Relaxed structures from a DFT study of these cases:
- Mo(CO)6 adsorbed on a full inhibitor layer of 1,2,4-triazole (bound by triazole + OH* → C2H2N3* + H2O; 2.7 per nm²) on amorphous Al2O3 with 7.2 OH per nm²
- the reaction Mo(CO)6 → Mo(CO)5* + CO at a full inhibitor layer of 1,2,4-triazole (bound by triazole + OH* → C2H2N3* + H2O; 2.7 per nm²) on amorphous Al2O3 with 7.2 OH per nm²
- the reaction [C2H2N3]* + Mo(CO)6 → [C2H2N3]Mo(CO)5* + CO at a full inhibitor layer of 1,2,4-triazole (bound by triazole + OH* → C2H2N3* + H2O; 2.7 per nm²) on amorphous Al2O3 with 7.2 OH per nm²
- Mo(CO)6 adsorbed on a full inhibitor layer of 1,2,4-triazole (bound by triazole + OH* → C2H2N3* + H2O; 2.7 per nm²), less one molecule per cell, on amorphous Al2O3 with 7.2 OH per nm²
- the reaction Mo(CO)6 → Mo(CO)5* + CO at a full inhibitor layer of 1,2,4-triazole (bound by triazole + OH* → C2H2N3* + H2O; 2.7 per nm²), less one molecule per cell, on amorphous Al2O3 with 7.2 OH per nm²
- the reaction [C2H2N3]* + Mo(CO)6 → [C2H2N3]Mo(CO)5* + CO at a full inhibitor layer of 1,2,4-triazole (bound by triazole + OH* → C2H2N3* + H2O; 2.7 per nm²), less one molecule per cell, on amorphous Al2O3 with 7.2 OH per nm²

They can include metastable forms and reference structures, such as a clean host or a free molecule. Learned potentials proposed many of the starting structures, and made any amorphous part.

A slab (Al36C12H17MoN9O64), relaxed in r2SCAN+rVV10 with the first 52 atoms held:
139
Lattice="10.3634 0 0 -0.0736 10.699 0 0 0 30" pbc="T T F"
H 0.559 4.656 6
H 9.607 0.713 6.199
H 5.632 10.403 6.731
O 0.467 5.129 6.829
O 9.748 10.666 6.761
H 9.216 6.821 7.071
O 5.081 10.394 7.52
H 5.85 3.325 7.611
H 1.074 0.032 7.696
O 8.667 6.339 7.703
O 9.895 2.857 7.856
O 7.309 9.059 7.923
O 7.394 1.112 8.008
O 5.21 2.731 8.013
O 2.407 3.369 8.13
Al 9.449 4.684 8.081
Al 1.776 5.05 8.104
O 2.843 6.349 8.106
Al 8.641 10.293 8.097
O 1.708 0.529 8.281
Al 1.059 2.227 8.485
Al 5.694 1.061 8.626
O 7.882 4.029 8.639
O 9.609 8.793 8.656
Al 8.473 2.212 8.85
Al 5.698 9.097 8.78
Al 8.071 7.672 8.858
O 3.776 9.044 9.201
Al 3.864 3.176 9.336
O 0.419 4.942 9.326
O 9.387 0.712 9.424
Al 3.141 7.388 9.432
O 4.031 1.361 9.509
O 6.329 7.542 9.528
Al 2.936 10.63 9.5
O 5.972 10.427 9.972
Al 6.879 4.149 10.114
O 0.801 2.328 10.245
O 5.134 4.168 10.174
Al 10.305 8.272 10.16
O 1.593 7.613 10.329
O 9.011 7.104 10.36
O 7.605 2.534 10.503
O 2.728 4.054 10.619
Al 0.226 0.58 10.739
O 4.096 6.629 10.674
Al 0.954 4.024 10.781
O 1.936 10.629 10.955
O 7.274 5.504 11.122
Al 5.875 6.843 11.183
O 9.971 9.604 11.252
Al 4.009 4.947 11.604
Al 5.896 10.135 11.642
Al 8.883 5.927 11.69
O 10.088 4.593 11.954
Al 8.014 1.818 12.097
Al 1.991 7.286 12.097
O 6.377 8.436 12.141
O 9.736 1.312 12.192
O 4.401 10.539 12.505
O 6.932 0.52 12.58
O 2.494 5.663 12.586
O 5.237 5.978 12.626
O 0.283 7.515 12.738
Al 2.562 10.44 12.711
O 4.527 3.569 12.756
Al 10.086 9.209 12.917
O 2.749 8.556 13.06
O 7.615 3.099 13.208
O 2.31 1.497 13.298
O 8.676 6.012 13.494
O 0.887 10.291 13.554
Al 0.397 1.286 13.687
Al 3.506 2.622 13.844
Al 6.009 3.342 13.792
Al 9.796 4.428 13.82
Al 7.035 8.487 13.8
O 8.766 8.867 14.032
Al 5.307 0.222 14.073
O 0.167 2.913 14.308
Al 2.349 5.348 14.337
Al 5.154 6.134 14.334
O 5.082 1.909 14.502
Al 10.067 7.06 14.49
O 0.649 5.562 14.554
O 6.525 7.144 14.775
O 6.523 9.893 14.76
O 9.326 0.899 14.941
O 2.881 3.826 14.921
O 6.091 4.729 14.917
O 3.529 6.631 14.882
Al 2.875 8.373 14.905
O 3.71 10.099 14.886
Al 7.688 5.684 15.072
O 1.025 8.137 15.24
O 8.732 4.261 15.348
Al 8.168 10.321 15.474
Al 9.265 2.591 15.632
H 3.516 10.41 15.81
O 8.926 6.791 15.892
H 1.965 3.176 16.02
H 0.722 8.608 16.029
H 8.722 7.652 16.343
N 7.317 0.838 16.745
N 7.713 2.143 16.741
O 8.821 9.219 16.686
N 3.158 8.512 16.836
N 1.557 2.699 16.887
N 0.236 2.467 17.075
N 2.974 9.762 17.381
C 6.201 0.798 17.471
C 6.804 2.797 17.469
H 6.849 3.862 17.625
O 0.942 5.479 17.605
H 8.786 9.523 17.594
H 5.57 10.585 17.63
H 3.321 6.59 17.711
N 5.847 1.998 17.949
C 3.184 7.65 17.857
C 2.201 2.359 18.001
O 6.865 6.332 17.985
H 3.276 2.446 18.101
C 0.169 1.975 18.314
C 0.213 5.754 18.438
C 7.751 6.344 18.717
C 2.902 9.544 18.689
H 9.597 1.672 18.756
N 1.357 1.897 18.924
N 3.026 8.246 19.039
H 2.744 10.347 19.394
O 9.941 9.372 19.528
C 9.751 8.254 19.683
Mo 9.336 6.273 19.993
C 8.866 4.31 20.379
O 8.574 3.231 20.613
C 0.621 6.129 21.242
C 8.145 6.824 21.579
O 1.527 6.033 21.922
O 7.49 7.136 22.458

A slab (Al36C12H17MoN9O64), relaxed in r2SCAN+rVV10 with the first 52 atoms held:
139
Lattice="10.3634 0 0 -0.0736 10.699 0 0 0 30" pbc="T T F"
H 0.559 4.656 6
H 9.607 0.713 6.199
H 5.632 10.403 6.731
O 0.467 5.129 6.829
O 9.748 10.666 6.761
H 9.216 6.821 7.071
O 5.081 10.394 7.52
H 5.85 3.325 7.611
H 1.074 0.032 7.696
O 8.667 6.339 7.703
O 9.895 2.857 7.856
O 7.309 9.059 7.923
O 7.394 1.112 8.008
O 5.21 2.731 8.013
O 2.407 3.369 8.13
Al 9.449 4.684 8.081
Al 1.776 5.05 8.104
O 2.843 6.349 8.106
Al 8.641 10.293 8.097
O 1.708 0.529 8.281
Al 1.059 2.227 8.485
Al 5.694 1.061 8.626
O 7.882 4.029 8.639
O 9.609 8.793 8.656
Al 8.473 2.212 8.85
Al 5.698 9.097 8.78
Al 8.071 7.672 8.858
O 3.776 9.044 9.201
Al 3.864 3.176 9.336
O 0.419 4.942 9.326
O 9.387 0.712 9.424
Al 3.141 7.388 9.432
O 4.031 1.361 9.509
O 6.329 7.542 9.528
Al 2.936 10.63 9.5
O 5.972 10.427 9.972
Al 6.879 4.149 10.114
O 0.801 2.328 10.245
O 5.134 4.168 10.174
Al 10.305 8.272 10.16
O 1.593 7.613 10.329
O 9.011 7.104 10.36
O 7.605 2.534 10.503
O 2.728 4.054 10.619
Al 0.226 0.58 10.739
O 4.096 6.629 10.674
Al 0.954 4.024 10.781
O 1.936 10.629 10.955
O 7.274 5.504 11.122
Al 5.875 6.843 11.183
O 9.971 9.604 11.252
Al 4.009 4.947 11.604
Al 5.896 10.139 11.642
Al 8.88 5.924 11.691
O 10.091 4.596 11.956
Al 8.017 1.818 12.097
Al 1.996 7.293 12.099
O 6.376 8.438 12.136
O 9.738 1.309 12.196
O 4.4 10.545 12.503
O 6.937 0.519 12.576
O 2.49 5.665 12.582
O 5.239 5.974 12.619
Al 2.56 10.444 12.714
O 4.525 3.571 12.758
O 0.296 7.532 12.765
Al 10.079 9.222 12.921
O 2.76 8.558 13.061
O 7.618 3.098 13.207
O 2.309 1.502 13.298
O 8.69 6.018 13.496
O 0.89 10.292 13.556
Al 0.399 1.287 13.693
Al 3.505 2.624 13.848
Al 6.012 3.343 13.79
Al 9.799 4.432 13.824
Al 7.032 8.497 13.794
O 8.756 8.903 14.037
Al 5.296 0.226 14.073
O 0.169 2.916 14.31
Al 2.36 5.346 14.332
Al 5.169 6.131 14.325
O 5.081 1.913 14.502
Al 10.094 7.058 14.504
O 0.661 5.554 14.572
O 6.535 7.147 14.76
O 6.502 9.894 14.754
O 2.885 3.827 14.929
O 6.101 4.729 14.909
O 3.545 6.623 14.869
Al 2.893 8.367 14.902
O 3.691 10.112 14.883
O 9.336 0.901 14.955
Al 7.695 5.695 15.084
O 8.737 4.269 15.35
O 1.064 8.125 15.269
Al 8.156 10.327 15.458
Al 9.271 2.6 15.64
H 3.522 10.409 15.814
O 8.942 6.81 15.892
H 1.967 3.211 16.047
H 0.854 8.382 16.177
H 8.718 7.677 16.331
N 7.3 0.859 16.709
N 7.717 2.155 16.742
O 8.71 9.211 16.709
N 3.276 8.469 16.822
N 1.555 2.741 16.917
N 0.233 2.492 17.093
C 6.185 0.817 17.433
N 3.138 9.697 17.422
C 6.82 2.803 17.486
O 6.609 6.234 17.575
H 3.813 6.565 17.582
H 8.552 9.495 17.61
H 5.544 10.607 17.571
H 6.884 3.862 17.67
C 3.644 7.612 17.78
N 5.849 2.008 17.945
C 2.203 2.326 18.003
H 3.278 2.404 18.104
C 0.172 1.929 18.302
O 0.505 7.483 18.386
C 7.196 6.543 18.513
H 9.597 1.613 18.732
C 3.437 9.474 18.697
N 1.362 1.81 18.899
C 9.944 7.292 19.028
N 3.768 8.195 18.972
H 3.408 10.263 19.434
O 7.586 10.082 19.883
C 7.814 8.968 20.011
Mo 8.268 6.979 20.176
C 8.732 4.979 20.314
O 8.978 3.866 20.369
C 6.567 6.69 21.318
O 5.634 6.525 21.946
C 9.368 7.35 21.892
O 9.973 7.546 22.835

A slab (Al36C12H17MoN9O64), relaxed in r2SCAN+rVV10 with the first 52 atoms held:
139
Lattice="10.3634 0 0 -0.0736 10.699 0 0 0 30" pbc="T T F"
H 0.559 4.656 6
H 9.607 0.713 6.199
H 5.632 10.403 6.731
O 0.467 5.129 6.829
O 9.748 10.666 6.761
H 9.216 6.821 7.071
O 5.081 10.394 7.52
H 5.85 3.325 7.611
H 1.074 0.032 7.696
O 8.667 6.339 7.703
O 9.895 2.857 7.856
O 7.309 9.059 7.923
O 7.394 1.112 8.008
O 5.21 2.731 8.013
O 2.407 3.369 8.13
Al 9.449 4.684 8.081
Al 1.776 5.05 8.104
O 2.843 6.349 8.106
Al 8.641 10.293 8.097
O 1.708 0.529 8.281
Al 1.059 2.227 8.485
Al 5.694 1.061 8.626
O 7.882 4.029 8.639
O 9.609 8.793 8.656
Al 8.473 2.212 8.85
Al 5.698 9.097 8.78
Al 8.071 7.672 8.858
O 3.776 9.044 9.201
Al 3.864 3.176 9.336
O 0.419 4.942 9.326
O 9.387 0.712 9.424
Al 3.141 7.388 9.432
O 4.031 1.361 9.509
O 6.329 7.542 9.528
Al 2.936 10.63 9.5
O 5.972 10.427 9.972
Al 6.879 4.149 10.114
O 0.801 2.328 10.245
O 5.134 4.168 10.174
Al 10.305 8.272 10.16
O 1.593 7.613 10.329
O 9.011 7.104 10.36
O 7.605 2.534 10.503
O 2.728 4.054 10.619
Al 0.226 0.58 10.739
O 4.096 6.629 10.674
Al 0.954 4.024 10.781
O 1.936 10.629 10.955
O 7.274 5.504 11.122
Al 5.875 6.843 11.183
O 9.971 9.604 11.252
Al 4.009 4.947 11.604
Al 5.892 10.134 11.646
Al 8.884 5.918 11.683
O 10.083 4.573 11.953
Al 8.017 1.813 12.095
Al 2.005 7.297 12.094
O 9.741 1.3 12.229
O 6.372 8.441 12.163
O 4.392 10.544 12.516
O 6.948 0.507 12.57
O 2.484 5.664 12.562
O 5.241 5.968 12.616
O 4.519 3.558 12.744
O 0.31 7.514 12.734
Al 2.544 10.438 12.703
Al 10.083 9.2 12.913
O 2.752 8.572 13.067
O 7.603 3.1 13.187
O 2.308 1.476 13.32
O 8.674 6.005 13.475
O 0.875 10.275 13.575
Al 0.398 1.267 13.741
Al 3.499 2.617 13.843
Al 6.001 3.338 13.777
Al 9.79 4.403 13.815
Al 7.066 8.51 13.82
O 8.808 8.763 14.025
Al 5.278 0.218 14.084
Al 2.332 5.354 14.306
Al 5.153 6.134 14.32
O 0.175 2.895 14.352
O 5.075 1.908 14.495
O 0.63 5.555 14.55
Al 10.047 7.073 14.467
O 3.527 6.614 14.839
O 6.518 7.156 14.778
O 6.536 9.936 14.77
O 2.886 3.842 14.893
O 6.089 4.73 14.898
Al 2.898 8.358 14.913
Al 7.684 5.67 15.03
O 3.779 10.04 14.958
O 9.342 0.904 15.125
O 8.72 4.259 15.312
O 1.069 8.083 15.271
Al 8.009 10.496 15.641
Al 9.345 2.658 15.752
O 8.904 6.784 15.891
H 3.796 10.23 15.939
H 2.015 3.381 16.085
H 0.889 8.241 16.21
H 8.61 7.64 16.271
N 7.188 1.082 16.775
N 3.312 8.341 16.844
O 1.419 0.251 16.927
N 7.81 2.287 16.909
O 8.257 9.194 16.85
N 1.568 3.182 17.034
N 0.248 2.944 17.211
H 7.401 8.926 17.222
H 5.34 0.364 17.521
C 6.049 1.178 17.464
H 2.869 6.384 17.548
N 3.745 9.463 17.493
C 0.614 10.314 17.545
C 7 3.023 17.669
C 3.186 7.389 17.782
C 6.281 7.285 17.912
N 5.894 2.372 18.039
H 7.242 4.034 17.95
O 6.13 6.173 18
C 2.148 3.216 18.232
O 0.398 6.246 18.346
H 3.211 3.37 18.357
C 0.064 7.344 18.35
C 0.114 2.862 18.54
Mo 9.685 9.223 18.691
C 3.837 9.104 18.767
H 9.523 2.695 19.007
N 3.501 7.818 18.999
N 1.261 3.018 19.204
C 8.802 0.157 19.445
H 4.151 9.789 19.541
O 8.238 0.988 19.999
C 8.446 8.203 19.96
C 0.603 9.375 20.179
O 7.822 7.642 20.738
O 1.35 9.499 21.042

A slab (Al36C11H17MoN9O63), relaxed in r2SCAN+rVV10 with the first 52 atoms held:
137
Lattice="10.3634 0 0 -0.0736 10.699 0 0 0 30" pbc="T T F"
H 0.559 4.656 6
H 9.607 0.713 6.199
H 5.632 10.403 6.731
O 0.467 5.129 6.829
O 9.748 10.666 6.761
H 9.216 6.821 7.071
O 5.081 10.394 7.52
H 5.85 3.325 7.611
H 1.074 0.032 7.696
O 8.667 6.339 7.703
O 9.895 2.857 7.856
O 7.309 9.059 7.923
O 7.394 1.112 8.008
O 5.21 2.731 8.013
O 2.407 3.369 8.13
Al 9.449 4.684 8.081
Al 1.776 5.05 8.104
O 2.843 6.349 8.106
Al 8.641 10.293 8.097
O 1.708 0.529 8.281
Al 1.059 2.227 8.485
Al 5.694 1.061 8.626
O 7.882 4.029 8.639
O 9.609 8.793 8.656
Al 8.473 2.212 8.85
Al 5.698 9.097 8.78
Al 8.071 7.672 8.858
O 3.776 9.044 9.201
Al 3.864 3.176 9.336
O 0.419 4.942 9.326
O 9.387 0.712 9.424
Al 3.141 7.388 9.432
O 4.031 1.361 9.509
O 6.329 7.542 9.528
Al 2.936 10.63 9.5
O 5.972 10.427 9.972
Al 6.879 4.149 10.114
O 0.801 2.328 10.245
O 5.134 4.168 10.174
Al 10.305 8.272 10.16
O 1.593 7.613 10.329
O 9.011 7.104 10.36
O 7.605 2.534 10.503
O 2.728 4.054 10.619
Al 0.226 0.58 10.739
O 4.096 6.629 10.674
Al 0.954 4.024 10.781
O 1.936 10.629 10.955
O 7.274 5.504 11.122
Al 5.875 6.843 11.183
O 9.971 9.604 11.252
Al 4.009 4.947 11.604
Al 5.899 10.139 11.649
Al 8.88 5.92 11.682
O 10.082 4.58 11.951
Al 8.025 1.813 12.092
Al 1.998 7.302 12.099
O 9.749 1.302 12.226
O 6.375 8.438 12.158
O 4.398 10.543 12.525
O 6.974 0.496 12.565
O 2.473 5.663 12.553
O 5.243 5.966 12.614
O 4.521 3.561 12.746
Al 2.546 10.435 12.702
O 0.301 7.537 12.759
Al 10.068 9.221 12.922
O 2.761 8.568 13.068
O 7.607 3.098 13.184
O 2.314 1.477 13.313
O 8.682 6.026 13.474
O 0.884 10.276 13.571
Al 0.412 1.271 13.736
Al 3.503 2.615 13.843
Al 6.007 3.333 13.777
Al 9.797 4.407 13.809
Al 7.049 8.512 13.817
Al 5.254 0.21 14.106
O 8.78 8.864 14.06
O 0.187 2.903 14.338
Al 2.341 5.341 14.298
Al 5.162 6.126 14.318
O 5.076 1.907 14.496
Al 10.081 7.064 14.488
O 0.642 5.549 14.551
O 3.531 6.599 14.816
O 6.523 7.152 14.775
O 6.507 9.925 14.771
O 2.891 3.835 14.897
O 6.099 4.726 14.897
Al 2.915 8.344 14.915
Al 7.693 5.676 15.025
O 3.745 10.051 14.968
O 9.374 0.902 15.1
O 8.73 4.264 15.302
O 1.09 8.086 15.284
Al 8.058 10.445 15.556
Al 9.353 2.654 15.731
O 8.913 6.792 15.883
H 3.766 10.226 15.952
H 2.019 3.376 16.096
H 0.914 8.244 16.226
H 8.6 7.636 16.28
N 7.227 1.042 16.724
N 3.429 8.273 16.818
O 8.266 9.174 16.831
O 1.477 0.255 16.907
N 7.814 2.265 16.86
N 1.566 3.17 17.039
N 0.245 2.93 17.201
H 7.412 9.045 17.26
C 6.082 1.115 17.406
H 3.318 6.236 17.426
H 5.386 0.289 17.46
N 3.825 9.398 17.488
C 0.68 10.306 17.522
C 6.979 2.984 17.612
C 3.559 7.255 17.687
H 7.19 4.007 17.888
N 5.89 2.307 17.978
C 2.136 3.185 18.241
O 0.676 6.275 18.185
C 0.251 7.341 18.233
H 3.197 3.335 18.379
C 0.099 2.827 18.527
Mo 9.772 9.16 18.63
C 4.149 8.973 18.703
N 4.003 7.643 18.876
H 9.504 2.65 18.983
N 1.241 2.971 19.203
C 8.872 0.056 19.452
H 4.488 9.645 19.478
C 8.502 8.015 19.768
O 8.308 0.876 20.022
C 0.69 9.272 20.12
O 7.837 7.364 20.43
O 1.444 9.355 20.981

A slab (Al36C12H17MoN9O64), relaxed in r2SCAN+rVV10 with the first 52 atoms held:
139
Lattice="10.3634 0 0 -0.0736 10.699 0 0 0 30" pbc="T T F"
H 0.559 4.656 6
H 9.607 0.713 6.199
H 5.632 10.403 6.731
O 0.467 5.129 6.829
O 9.748 10.666 6.761
H 9.216 6.821 7.071
O 5.081 10.394 7.52
H 5.85 3.325 7.611
H 1.074 0.032 7.696
O 8.667 6.339 7.703
O 9.895 2.857 7.856
O 7.309 9.059 7.923
O 7.394 1.112 8.008
O 5.21 2.731 8.013
O 2.407 3.369 8.13
Al 9.449 4.684 8.081
Al 1.776 5.05 8.104
O 2.843 6.349 8.106
Al 8.641 10.293 8.097
O 1.708 0.529 8.281
Al 1.059 2.227 8.485
Al 5.694 1.061 8.626
O 7.882 4.029 8.639
O 9.609 8.793 8.656
Al 8.473 2.212 8.85
Al 5.698 9.097 8.78
Al 8.071 7.672 8.858
O 3.776 9.044 9.201
Al 3.864 3.176 9.336
O 0.419 4.942 9.326
O 9.387 0.712 9.424
Al 3.141 7.388 9.432
O 4.031 1.361 9.509
O 6.329 7.542 9.528
Al 2.936 10.63 9.5
O 5.972 10.427 9.972
Al 6.879 4.149 10.114
O 0.801 2.328 10.245
O 5.134 4.168 10.174
Al 10.305 8.272 10.16
O 1.593 7.613 10.329
O 9.011 7.104 10.36
O 7.605 2.534 10.503
O 2.728 4.054 10.619
Al 0.226 0.58 10.739
O 4.096 6.629 10.674
Al 0.954 4.024 10.781
O 1.936 10.629 10.955
O 7.274 5.504 11.122
Al 5.875 6.843 11.183
O 9.971 9.604 11.252
Al 4.009 4.947 11.604
Al 5.883 10.134 11.65
Al 8.881 5.929 11.686
O 10.087 4.596 11.948
Al 8.011 1.809 12.095
Al 1.999 7.295 12.104
O 9.736 1.304 12.201
O 6.374 8.44 12.159
O 4.393 10.536 12.549
O 6.938 0.507 12.571
O 2.48 5.655 12.562
O 5.243 5.964 12.612
O 0.306 7.518 12.747
Al 2.546 10.432 12.695
O 4.513 3.568 12.773
Al 10.087 9.202 12.915
O 2.748 8.569 13.083
O 7.601 3.081 13.206
O 2.318 1.47 13.326
O 8.68 6.026 13.481
O 0.882 10.285 13.556
Al 0.393 1.278 13.701
Al 6.004 3.335 13.798
Al 9.808 4.448 13.808
Al 7.064 8.507 13.818
Al 3.508 2.602 13.858
O 8.806 8.805 14.042
Al 5.313 0.199 14.114
O 0.169 2.92 14.287
Al 2.341 5.337 14.307
Al 5.161 6.135 14.316
O 5.081 1.897 14.514
Al 10.056 7.092 14.506
O 0.648 5.577 14.563
O 3.528 6.597 14.823
O 6.52 7.154 14.768
O 6.584 9.927 14.782
O 2.852 3.809 14.922
O 6.096 4.734 14.908
Al 2.89 8.341 14.936
O 9.35 0.908 15
Al 7.692 5.697 15.047
O 3.854 9.97 15.024
O 8.733 4.278 15.306
O 1.052 8.124 15.284
Al 9.273 2.63 15.618
Al 8.153 10.38 15.585
O 8.911 6.784 15.907
H 2.024 3.252 16.001
H 3.985 10.061 16.012
H 0.826 8.415 16.179
H 8.697 7.642 16.362
O 8.748 9.21 16.742
N 7.314 0.94 16.798
N 7.745 2.234 16.759
N 1.571 2.803 16.9
N 3.256 8.236 16.87
N 0.238 2.62 17.075
C 6.189 0.955 17.512
C 6.847 2.936 17.455
H 2.721 6.261 17.461
N 3.926 9.229 17.527
H 6.933 4 17.601
H 5.605 0.064 17.685
C 3.199 7.196 17.715
H 8.699 9.4 17.68
N 5.862 2.18 17.942
C 2.196 2.408 18
H 3.27 2.449 18.126
C 0.124 2.118 18.296
H 9.54 1.854 18.736
C 4.227 8.705 18.71
O 0.933 9.018 18.821
N 1.311 1.962 18.902
N 3.793 7.441 18.876
H 4.775 9.249 19.463
C 1.243 9.85 19.555
C 3.938 4.468 19.954
C 3.662 0.766 20.604
O 4.809 0.756 20.597
Mo 1.626 0.736 20.794
O 4.668 4.602 20.8
C 9.998 0.652 21.205
O 8.887 0.555 21.478
C 1.744 2.427 21.957
C 1.828 10.253 22.363
O 1.785 3.357 22.618
O 1.99 9.559 23.263

A slab (Al36C11H17MoN9O63), relaxed in r2SCAN+rVV10 with the first 52 atoms held:
137
Lattice="10.3634 0 0 -0.0736 10.699 0 0 0 30" pbc="T T F"
H 0.559 4.656 6
H 9.607 0.713 6.199
H 5.632 10.403 6.731
O 0.467 5.129 6.829
O 9.748 10.666 6.761
H 9.216 6.821 7.071
O 5.081 10.394 7.52
H 5.85 3.325 7.611
H 1.074 0.032 7.696
O 8.667 6.339 7.703
O 9.895 2.857 7.856
O 7.309 9.059 7.923
O 7.394 1.112 8.008
O 5.21 2.731 8.013
O 2.407 3.369 8.13
Al 9.449 4.684 8.081
Al 1.776 5.05 8.104
O 2.843 6.349 8.106
Al 8.641 10.293 8.097
O 1.708 0.529 8.281
Al 1.059 2.227 8.485
Al 5.694 1.061 8.626
O 7.882 4.029 8.639
O 9.609 8.793 8.656
Al 8.473 2.212 8.85
Al 5.698 9.097 8.78
Al 8.071 7.672 8.858
O 3.776 9.044 9.201
Al 3.864 3.176 9.336
O 0.419 4.942 9.326
O 9.387 0.712 9.424
Al 3.141 7.388 9.432
O 4.031 1.361 9.509
O 6.329 7.542 9.528
Al 2.936 10.63 9.5
O 5.972 10.427 9.972
Al 6.879 4.149 10.114
O 0.801 2.328 10.245
O 5.134 4.168 10.174
Al 10.305 8.272 10.16
O 1.593 7.613 10.329
O 9.011 7.104 10.36
O 7.605 2.534 10.503
O 2.728 4.054 10.619
Al 0.226 0.58 10.739
O 4.096 6.629 10.674
Al 0.954 4.024 10.781
O 1.936 10.629 10.955
O 7.274 5.504 11.122
Al 5.875 6.843 11.183
O 9.971 9.604 11.252
Al 4.009 4.947 11.604
Al 5.882 10.133 11.649
Al 8.882 5.929 11.686
O 10.086 4.593 11.949
Al 8.009 1.809 12.095
Al 1.999 7.293 12.102
O 9.735 1.305 12.202
O 6.374 8.441 12.16
O 4.393 10.537 12.548
O 6.933 0.509 12.572
O 2.481 5.654 12.563
O 5.243 5.964 12.613
O 0.303 7.511 12.738
Al 2.546 10.433 12.693
O 4.509 3.568 12.776
Al 10.091 9.197 12.913
O 2.744 8.57 13.079
O 7.599 3.083 13.204
O 2.318 1.469 13.33
O 8.678 6.02 13.482
O 0.881 10.285 13.554
Al 0.393 1.277 13.703
Al 6.003 3.336 13.797
Al 9.807 4.444 13.809
Al 7.067 8.506 13.818
Al 3.507 2.602 13.863
O 8.809 8.792 14.036
Al 5.32 0.2 14.111
O 0.172 2.919 14.291
Al 2.34 5.339 14.309
Al 5.16 6.138 14.317
O 5.082 1.897 14.515
Al 10.047 7.089 14.5
O 0.646 5.576 14.563
O 3.526 6.601 14.825
O 6.52 7.154 14.768
O 6.594 9.929 14.782
O 2.851 3.812 14.928
O 6.093 4.734 14.909
Al 2.882 8.346 14.933
O 9.354 0.907 15.007
Al 7.689 5.693 15.048
O 3.871 9.959 15.024
O 8.732 4.273 15.307
O 1.041 8.125 15.27
Al 9.281 2.63 15.627
Al 8.155 10.383 15.595
O 8.908 6.777 15.908
H 2.037 3.283 16.019
H 4.014 10.037 16.011
H 0.803 8.444 16.153
H 8.697 7.635 16.361
O 8.76 9.206 16.737
N 7.32 0.937 16.808
N 7.755 2.231 16.772
N 1.578 2.853 16.93
N 3.204 8.253 16.87
N 0.248 2.634 17.087
C 6.19 0.955 17.516
C 6.854 2.934 17.462
H 2.523 6.33 17.469
N 3.935 9.205 17.524
H 6.94 3.999 17.609
H 5.603 0.065 17.686
C 3.069 7.227 17.723
H 8.745 9.396 17.676
N 5.863 2.181 17.943
C 2.196 2.485 18.046
H 3.268 2.544 18.185
C 0.128 2.141 18.311
H 9.544 1.857 18.739
C 4.189 8.67 18.714
O 0.861 9.083 18.803
N 1.309 2.021 18.938
N 3.669 7.44 18.887
H 4.766 9.183 19.468
C 1.19 9.896 19.55
C 3.644 0.726 20.604
O 4.789 0.677 20.585
Mo 1.609 0.752 20.812
C 9.983 0.711 21.239
O 8.873 0.642 21.521
C 1.779 2.414 22.015
C 1.791 10.238 22.359
O 1.845 3.323 22.702
O 1.946 9.523 23.244
